Relaxed structures: amorphous Ge50Sb10Sn5Te35

A learned potential made each cell by melting and quenching, and DFT then relaxed it at 0 K.

A cell of the glass, with its volume free (Ge50Sb10Sn5Te35), relaxed in r2SCAN+rVV10:
100
Lattice="14.2653 0 0 0 14.2653 0 0 0 14.2653" pbc="T T T"
Ge 1.027 4.147 0.102
Sn 10.232 6.266 0.123
Ge 4.118 9.122 0.061
Ge 12.068 10.053 0.102
Sb 2.371 11.276 0.224
Te 6.192 10.833 0.385
Ge 12.289 12.41 0.64
Ge 6.862 4.646 0.687
Te 3.795 0.099 1.058
Te 12.933 4.496 1.223
Te 8.292 14.167 1.174
Ge 12.086 2.014 1.286
Ge 3.221 4.19 1.306
Te 0.221 7.74 1.443
Ge 8.103 8.709 1.696
Ge 10.4 12.913 2.149
Sn 9.492 2.486 2.227
Sb 0.214 12.752 2.167
Te 4.402 6.328 2.275
Ge 12.287 9.014 2.334
Ge 3.659 2.184 2.729
Te 3.142 10.744 2.966
Ge 13.338 0.758 3.073
Te 9.212 6.289 3.144
Ge 4.642 12.917 3.07
Te 6.206 2.22 3.2
Te 9.047 10.893 3.294
Ge 7.182 12.955 3.344
Te 6.201 8.78 3.708
Ge 13.321 10.774 3.751
Ge 1.918 7.717 3.859
Ge 11.28 7.61 4.113
Te 1.151 5.101 4.179
Sb 11.082 0.078 4.3
Ge 3.898 5.187 4.717
Ge 2.604 1.726 4.918
Te 11.706 3.925 5.019
Ge 0.212 1.449 5.157
Ge 3.816 13.891 5.21
Sb 6.771 4.33 5.389
Ge 12.096 12.163 5.442
Te 0.083 9.099 5.546
Sb 8.033 0.047 5.581
Ge 12.995 6.504 5.711
Ge 10.088 9.02 5.846
Ge 7.652 8.438 5.881
Sb 2.478 11.748 6.112
Ge 9.425 3.663 6.339
Te 3.69 7.365 6.302
Te 0.003 13.352 6.559
Ge 5.626 0.346 6.652
Te 6.471 10.701 6.696
Ge 3.284 3.185 6.834
Ge 13.327 2.884 6.89
Ge 5.642 2.724 7.201
Ge 7.045 6.452 7.2
Ge 10.628 11.081 7.214
Ge 8.485 12.339 7.325
Te 11.152 7.383 7.769
Ge 2.798 5.423 7.917
Ge 9.218 5.565 7.864
Te 9.515 1.638 8.073
Sb 0.102 5.083 8.251
Sn 12.278 0.947 8.637
Te 2.077 1.478 8.615
Ge 5.123 13.661 8.834
Te 3.095 11.999 8.859
Ge 5.133 9.557 9.007
Te 0.631 8.714 9.249
Ge 6.139 7.242 9.32
Ge 13.802 11.192 9.255
Ge 7.341 12.908 9.568
Sb 6.074 3.277 9.73
Ge 11.352 10.699 9.683
Ge 4.466 5.459 9.839
Ge 11.802 5.365 9.977
Ge 1.019 3.449 10.317
Sb 9.193 4.604 10.338
Sb 4.394 1.142 10.699
Te 7.001 10.577 10.688
Ge 8.109 6.972 10.86
Te 10.574 12.989 10.895
Te 12.617 2.909 10.959
Ge 9.981 8.822 10.978
Te 0.488 12.367 11.513
Te 3.647 9.15 11.595
Te 7.195 0.194 11.785
Ge 1.117 8.476 11.817
Te 11.971 7.229 11.873
Te 1.193 5.732 12.17
Sn 5.176 12.307 12.412
Sn 4.143 6.158 12.452
Ge 12.56 13.295 12.585
Ge 12.919 1.394 13.224
Te 9.661 10.092 13.349
Te 1.228 1.699 13.372
Te 7.316 6.988 13.423
Te 4.852 3.399 13.562
Te 9.143 3.542 13.773
Ge 0.259 9.671 13.849

A cell of the glass, with its volume free (Ge50Sb10Sn5Te35), relaxed in r2SCAN+rVV10:
100
Lattice="14.2551 0 0 0 14.2551 0 0 0 14.2551" pbc="T T T"
Ge 11.261 12.59 0.215
Te 6.183 9.126 0.33
Te 7.571 5.55 0.35
Sb 1.87 0.216 0.556
Ge 2.399 8.186 0.554
Sb 3.227 2.756 0.961
Sn 12.364 0.697 1.119
Sb 9.161 3.388 1.159
Te 11.253 7.325 1.221
Te 8.062 13.689 1.35
Ge 5.121 12.132 1.607
Te 13.594 4.012 2.012
Sn 6.578 1.868 2.126
Ge 8.926 10.149 2.171
Ge 11.077 4.862 2.334
Ge 4.047 6.614 2.609
Te 3.03 10.697 2.65
Te 11.308 11.353 2.633
Ge 6.439 10.352 2.731
Te 4.266 0.022 2.952
Ge 14.061 6.973 3.121
Te 8.993 7.632 3.119
Sb 10.86 1.358 3.564
Ge 4.632 8.869 3.693
Te 0.606 13.921 3.861
Te 5.713 4.766 4.002
Ge 1.987 3.358 4.063
Te 0.123 9.689 4.146
Te 2.068 6.12 4.447
Ge 10.466 13.14 4.528
Ge 10.15 5.535 4.586
Ge 13.027 1.06 5.039
Te 7.584 1.524 4.951
Ge 11.811 9.158 5.049
Te 12.49 6.511 5.422
Sb 7.875 12.524 5.393
Ge 4.237 13.693 5.545
Ge 4.015 3.549 5.699
Sn 7.365 6.501 5.712
Te 0.042 3.163 5.981
Ge 4.067 9.519 5.967
Ge 1.869 13.791 6.18
Ge 1.618 9.708 6.329
Ge 5.414 11.63 6.334
Ge 5.376 1.491 6.387
Ge 11.939 13.676 6.493
Sb 9.932 3.209 6.667
Te 8.88 10.054 6.758
Ge 3.37 5.308 7.431
Te 5.089 7.472 7.436
Ge 1.327 11.821 7.488
Te 12.363 9.505 7.67
Ge 10.302 0.743 7.837
Te 7.63 4.535 7.817
Ge 0.758 5.737 7.837
Ge 8.27 13.643 7.834
Ge 0.488 8.301 8.001
Ge 13.174 12.095 7.995
Te 1.271 1.163 8.199
Te 11.908 4.42 8.536
Ge 5.081 12.467 8.631
Sb 6.16 0.673 8.87
Ge 8.735 11.473 8.985
Sn 9.06 7.303 9.253
Ge 2.853 11.869 9.427
Te 4.54 4.043 9.539
Ge 11.273 0.792 10.097
Ge 13.116 2.556 10.201
Te 6.477 10.889 10.209
Ge 12.304 12.785 10.23
Sn 3.903 7.027 10.412
Te 0.459 9.378 10.424
Te 0.889 5.86 10.493
Sb 2.03 3.262 10.745
Ge 3.099 9.729 10.673
Ge 2.082 13.835 10.681
Ge 10.479 11.175 10.755
Te 8.359 3.15 10.876
Sb 10.363 5.201 10.945
Te 11.114 8.653 11.116
Te 6.917 7.306 11.251
Ge 14.222 12.932 11.786
Ge 9.696 1.132 12.016
Ge 12.319 3.754 12.328
Ge 6.365 4.746 12.27
Sb 7.708 13.683 12.796
Ge 3.59 13.885 12.792
Ge 9.445 11.654 12.943
Te 14.174 1.166 12.955
Ge 9.529 7.213 13.18
Te 2.775 10.486 13.214
Te 5.155 1.79 13.272
Ge 2.12 4.193 13.282
Te 3.789 6.237 13.302
Ge 5.155 11.868 13.266
Ge 10.917 2.326 13.764
Ge 14.036 4.96 13.776
Te 14.091 7.607 13.809
Te 13.595 11.396 13.833
Ge 8.728 9.513 14.015

A cell of the glass, with its volume free (Ge50Sb10Sn5Te35), relaxed in r2SCAN+rVV10:
100
Lattice="14.281 0 0 0 14.281 0 0 0 14.281" pbc="T T T"
Ge 4.547 1.825 0.239
Te 2.623 7.867 0.154
Ge 6.338 5.861 0.278
Te 8.894 1.288 0.526
Ge 2.086 1.899 0.517
Te 12.972 7.38 0.593
Ge 8.665 5.181 0.811
Sn 7.003 10.543 0.825
Ge 12.915 14.153 1.194
Ge 1.813 4.167 1.429
Ge 12.098 3.849 1.671
Ge 12.28 11.819 1.718
Sb 2.211 12.321 1.677
Ge 11.26 1.565 1.906
Ge 0.918 0.309 2.024
Ge 7.79 3.242 2.243
Te 0.214 10.379 2.166
Ge 5.345 2.749 2.427
Ge 5.216 6.555 2.389
Te 9.315 9.18 2.435
Te 4.98 9.193 2.548
Sn 10.743 6.064 2.727
Ge 14.207 3.725 2.9
Ge 3.716 4.663 2.919
Te 8.922 13.093 3.336
Ge 10.718 11.128 3.592
Sb 5.239 12.804 3.881
Te 7.065 6.023 4.239
Ge 4.974 1.247 4.33
Sb 0.416 1.471 4.292
Te 13.133 7.332 4.261
Sb 10.688 0.775 4.388
Ge 8.854 2.713 4.445
Sn 2.463 9.215 4.455
Te 2.68 12.168 4.9
Ge 0.002 5.049 4.954
Sn 6.904 9.171 5.026
Ge 10.134 4.756 5.122
Ge 2.798 2.112 5.268
Sb 2.807 4.818 5.465
Te 13.193 12.74 5.755
Te 6.924 1.886 6.082
Te 12.306 3.612 6.116
Ge 5.668 4.43 6.07
Ge 11.281 10.867 6.187
Te 6.525 12.12 6.294
Te 4.459 8.354 6.484
Ge 12.668 8.706 6.509
Te 9.368 8.52 6.878
Te 0.936 9.34 6.951
Ge 9.443 5.894 7.255
Ge 10.647 0.334 7.559
Ge 4.395 10.89 7.59
Sb 2.183 1.177 7.667
Ge 14.271 11.669 7.914
Te 6.905 5.823 8.038
Te 0.831 5.774 8.389
Te 9.509 2.538 8.714
Te 4.236 2.74 8.705
Ge 13.053 7.382 8.654
Te 9.04 12.8 8.777
Sb 14.151 3.123 8.883
Ge 11.099 5.968 9.101
Te 12.714 0.205 9.306
Te 3.569 13.236 9.445
Ge 9.332 9.59 9.486
Te 6.105 9.769 9.534
Te 12.098 10.798 9.462
Ge 11.609 3.704 9.81
Ge 1.14 12.278 10.215
Te 1.813 9.648 10.323
Te 3.94 6.504 10.502
Ge 6.836 6.266 10.794
Ge 13.506 8.818 10.75
Ge 3.77 1.24 10.947
Ge 1.619 2.626 10.99
Te 9.771 7.179 10.985
Sb 6.626 0.145 11.273
Ge 6.313 11.709 11.262
Ge 9.245 13.571 11.265
Te 7.002 3.456 11.476
Ge 11.511 0.402 11.614
Ge 3.026 4.528 11.952
Ge 11.185 2.852 12.07
Ge 3.926 8.741 12.203
Te 8.693 11.174 12.355
Sb 13.583 5.972 12.488
Ge 0.4 2.08 13.018
Te 1.254 12.597 13.05
Ge 13.452 14.239 13.11
Ge 9.082 3.498 13.239
Ge 5.072 3.948 13.244
Te 4.54 11.495 13.234
Te 6.707 8.13 13.265
Te 11.814 11.018 13.539
Ge 12.897 3.66 13.629
Ge 1.653 5.59 13.676
Ge 0.108 9.535 13.687
Sn 10.335 8.514 13.978
Sb 6.062 13.903 14.126

A cell of the glass, with its volume free (Ge50Sb10Sn5Te35), relaxed in r2SCAN+rVV10:
100
Lattice="14.3724 0 0 0 14.3724 0 0 0 14.3724" pbc="T T T"
Te 13.42 0.268 0.149
Ge 4.753 11.541 0.102
Ge 10.635 4.213 0.435
Ge 10.836 8.351 0.368
Te 6.703 13.159 0.805
Ge 11.166 13.293 0.794
Te 1.357 3.217 0.945
Ge 8.792 9.581 0.886
Sn 4.186 4.426 1.289
Ge 6.799 8.271 1.367
Ge 12.592 9.701 1.436
Ge 11.248 6.266 1.473
Sb 9.366 0.814 1.594
Te 7.341 4.06 1.728
Te 13.717 6.104 2.312
Te 4.596 9.717 2.262
Sb 11.474 2.605 2.369
Ge 11.726 11.702 2.595
Ge 14.346 14.268 2.597
Ge 1.711 1.548 2.917
Ge 7.54 6.419 2.87
Ge 9.428 10.835 2.869
Te 1.113 11.961 2.929
Ge 7.47 12.268 3.147
Sb 3.886 14.31 3.051
Te 3.201 6.407 3.218
Ge 9.929 6.275 3.479
Ge 13.113 8.378 3.546
Te 5.1 2.398 3.814
Ge 5.715 10.949 4.321
Te 12.468 0.08 4.422
Ge 10.5 4.088 4.459
Te 7.999 14.351 4.607
Ge 11.005 7.916 4.89
Ge 1.298 2.743 4.984
Sn 13.226 11.603 5.045
Ge 6.509 6.703 5.083
Ge 9.388 9.752 5.078
Sb 0.299 5.206 5.223
Te 0.722 8.795 5.316
Ge 7.003 9.102 5.51
Ge 4.254 5.839 5.608
Sb 4.041 12.7 5.571
Ge 3.582 3.345 5.781
Te 8.454 3.32 5.895
Ge 14.151 1.197 6.208
Ge 12.247 4.592 6.21
Ge 10.24 11.635 6.523
Ge 6.384 13.583 6.553
Ge 7.818 5.655 6.87
Ge 11.724 6.899 7.039
Sb 3.016 7.568 7.28
Te 10.607 0.578 7.411
Te 0.537 13.335 7.445
Ge 7.93 11.947 7.543
Ge 12.47 2.483 7.556
Ge 13.186 8.928 7.602
Te 1.639 5.201 7.847
Te 3.507 1.806 7.95
Sb 6.625 9.661 8.111
Te 5.77 4.887 8.299
Ge 9.609 6.638 8.262
Ge 5.792 0.717 8.426
Te 10.932 10.402 8.866
Ge 8.88 8.77 9.273
Te 3.836 11.848 9.396
Te 7.427 2.449 9.542
Sb 12.856 13.666 9.467
Sn 4.909 7.327 9.746
Ge 9.458 0.81 9.799
Te 13.654 2.096 9.856
Ge 13.738 5.48 9.902
Te 0.063 8.126 9.926
Te 9.871 4.709 10.024
Te 8.328 12.697 10.072
Sb 5.622 13.626 10.709
Sn 2.373 14.324 10.973
Te 3.271 9.787 11.254
Te 0.34 12.33 11.264
Ge 3.517 5.62 11.548
Ge 11.771 5.82 11.463
Ge 12.845 9.695 11.641
Ge 8.786 8.658 11.728
Sb 7.097 6.521 11.798
Sn 11.166 0.935 12.03
Te 0.954 5.086 12.129
Te 4.418 3.213 12.246
Ge 11.077 8.012 12.351
Ge 5.658 10.408 12.429
Ge 1.881 2.482 12.659
Te 12.315 3.648 12.918
Te 10.697 12.101 12.875
Ge 8.268 10.831 13.139
Te 8.507 1.649 13.331
Ge 5.8 8.077 13.504
Ge 8.451 4.398 13.637
Te 3.413 7.042 13.821
Te 3.128 13.679 13.836
Te 0.06 9.358 13.948
Ge 0.651 12.26 14.127

A cell of the glass, with its volume free (Ge50Sb10Sn5Te35), relaxed in r2SCAN+rVV10:
100
Lattice="14.2797 0 0 0 14.2797 0 0 0 14.2797" pbc="T T T"
Sb 7.98 11.675 0.074
Te 4.373 13.003 0.057
Ge 10.012 1.091 0.166
Ge 1.176 10.48 0.168
Sb 7.453 0.743 0.746
Te 13.538 3.658 0.684
Sn 3.912 3.381 0.942
Ge 10.437 5.821 0.864
Te 1.872 7.982 0.976
Sb 12.725 7.284 1.119
Ge 11.361 9.597 1.18
Te 8.242 7.351 1.465
Ge 12.105 11.991 1.52
Sn 5.468 10.631 1.643
Ge 11.531 2.256 1.779
Te 6.602 2.978 2.518
Te 2.72 1.181 2.552
Te 2.699 5.225 2.936
Te 2.927 11.382 2.91
Te 10.3 4.266 2.986
Ge 9.892 8.809 3.01
Ge 2.552 8.847 3.384
Te 12.764 0.681 3.469
Te 13.816 10.415 3.49
Sb 10.596 12.968 3.628
Sn 0.701 3.158 3.678
Te 8.307 10.745 3.769
Sb 12.959 6.303 3.968
Te 6.483 13.776 3.965
Ge 4.877 1.622 4.133
Te 4.982 7.926 4.166
Sn 8.801 1.564 4.436
Ge 0.422 8.308 4.864
Ge 10.792 7.659 4.966
Ge 12.116 11.4 5.178
Te 1.083 13.908 5.253
Ge 6.294 9.928 5.353
Ge 3.689 5.128 5.524
Ge 5.054 12.166 5.603
Te 11.754 3.122 5.94
Te 8.657 6.52 6.068
Te 1.635 3.607 6.48
Ge 11.411 9.467 6.509
Ge 4.38 2.688 6.562
Te 7.449 3.007 6.637
Ge 13.723 12.487 6.646
Ge 2.536 7.376 6.717
Sb 9.781 14.225 6.947
Ge 7.609 8.753 7.133
Te 2.821 10.397 7.069
Sb 3.322 0.033 7.177
Ge 13.743 8.918 7.186
Ge 13.958 1.553 7.368
Ge 6.285 12.224 7.8
Ge 9.571 9.916 8.055
Ge 0.504 10.927 8.217
Ge 10.93 3.75 8.267
Ge 8.682 12.188 8.322
Te 12.206 13.807 8.362
Ge 9.057 2.061 8.52
Te 4.448 6.604 8.492
Te 0.406 6.828 8.499
Te 5.828 0.201 8.977
Ge 5.935 8.705 9.037
Ge 4.605 10.785 9.017
Te 1.562 0.529 9.274
Ge 10.525 6.099 9.325
Te 13.213 3.197 9.538
Te 7.959 5.371 9.675
Te 4.766 3.441 9.958
Sb 10.754 8.724 10.139
Ge 2.124 3.655 10.431
Sn 2.161 8.192 10.525
Ge 0.834 11.837 10.559
Ge 8.995 13.035 10.613
Ge 8.54 1.238 10.87
Ge 3.386 11.927 10.934
Ge 6.763 9.427 11.301
Ge 4.813 5.828 11.447
Ge 12.651 1.545 11.483
Ge 13.251 13.339 11.539
Te 12.053 5.929 11.612
Ge 5.277 13.523 11.67
Ge 7.164 11.871 11.783
Ge 8.827 8.271 11.924
Sb 11.027 11.845 11.89
Te 14.257 9.657 12.013
Ge 8.285 5.868 12.177
Ge 10.37 2.21 12.316
Te 2.173 5.837 12.259
Sb 6.304 1.707 12.368
Te 2.512 2.073 12.618
Ge 10.252 4.643 12.938
Te 5.013 8.804 13.229
Ge 3.322 10.875 13.181
Ge 0.028 1.828 13.271
Te 6.248 5.153 13.658
Te 14.172 13.615 14.047
Ge 9.314 9.306 14.086
Ge 10.389 12.926 14.243

A cell of the glass, with its volume free (Ge50Sb10Sn5Te35), relaxed in r2SCAN+rVV10:
100
Lattice="14.3153 0 0 0 14.3153 0 0 0 14.3153" pbc="T T T"
Ge 9.579 8.089 0.11
Te 1.526 9.388 0.201
Ge 3.255 11.362 0.333
Te 8.942 5.588 0.491
Ge 3.768 7.916 0.554
Te 8.371 11.626 0.929
Te 13.456 13.989 1.122
Te 12.013 3.018 1.218
Te 11.792 9.036 1.19
Ge 7.682 9.101 1.283
Ge 10.345 0.713 1.577
Te 7.69 1.631 1.687
Te 4.086 2.849 1.891
Te 0.842 5.725 2.003
Ge 10.778 11.407 2.297
Ge 3.661 6.168 2.382
Sn 4.815 14.294 2.383
Te 4.483 11.01 2.603
Ge 0.265 1.33 2.836
Ge 1.715 3.37 2.835
Ge 11.414 5.124 2.921
Ge 0.164 12.109 2.903
Ge 1.852 9.849 3.287
Ge 5.839 4.773 3.51
Ge 11.135 8.013 3.714
Te 2.012 13.911 3.746
Ge 7.56 2.997 3.899
Sn 6.932 9.251 3.923
Ge 10.607 1.321 4.006
Ge 9.858 3.646 4.293
Te 3.532 7.909 4.394
Te 13.738 8.405 4.534
Ge 12.916 1.726 4.573
Te 7.783 6.574 4.627
Te 9.665 10.295 4.555
Te 13.246 4.369 4.894
Te 12.741 12.536 4.95
Ge 1.963 4.121 5.199
Te 5.184 14.175 5.344
Ge 7.307 1.401 5.828
Te 4.718 3.853 5.816
Te 9.469 14.192 5.889
Te 2.035 10.793 6.128
Sb 1.893 6.512 6.562
Te 5.937 10.49 6.619
Ge 10.027 4.16 6.714
Ge 13.628 10.097 6.67
Ge 13.534 1.393 6.859
Ge 1.398 2.461 6.913
Te 10.754 6.691 6.942
Ge 3.162 0.678 7.019
Ge 6.976 6.766 7.127
Ge 4.546 6.148 7.227
Ge 13.728 13.344 7.315
Ge 7.904 9.024 7.845
Ge 1.835 12.991 7.754
Ge 7.898 4.526 7.957
Ge 6.901 2.235 8.139
Sn 3.817 9.203 8.054
Sb 11.767 2.74 8.313
Te 10.475 10.667 8.565
Ge 4.607 1.52 8.816
Sb 1.28 4.373 8.762
Te 14.267 8.348 8.936
Ge 12.088 12.73 9.084
Ge 12.049 6.758 9.232
Te 7.069 12.909 9.344
Ge 10.783 0.544 9.551
Ge 4.784 5.507 9.633
Ge 8.324 0.848 9.663
Ge 3.517 3.443 9.86
Sb 2.993 11.779 9.882
Te 0.963 0.867 9.989
Te 6.278 9.42 9.956
Ge 4.767 13.822 10.238
Te 8.959 4.904 10.324
Ge 11.232 8.83 10.413
Sn 13.084 4.408 10.462
Te 3.005 7.095 10.743
Ge 13.175 11.814 11.102
Ge 6.625 5.591 11.267
Ge 1.054 12.996 11.332
Ge 13.5 9.355 11.369
Ge 7.093 7.898 11.879
Ge 9.374 8.838 12.1
Sb 11.145 0.932 12.227
Te 8.316 1.277 12.32
Sb 3.622 2.69 12.375
Sb 8.881 11.501 12.361
Te 5.06 11.064 12.785
Sb 4.888 0.118 12.9
Te 13.266 6.467 13.01
Sn 11.064 4.322 13.141
Sb 11.545 12.478 13.096
Ge 3.385 6.224 13.155
Te 0.907 2.723 13.313
Sb 5.516 4.555 13.508
Ge 1.145 5.268 13.746
Te 2.175 13.705 13.75
Ge 5.9 8.803 13.893
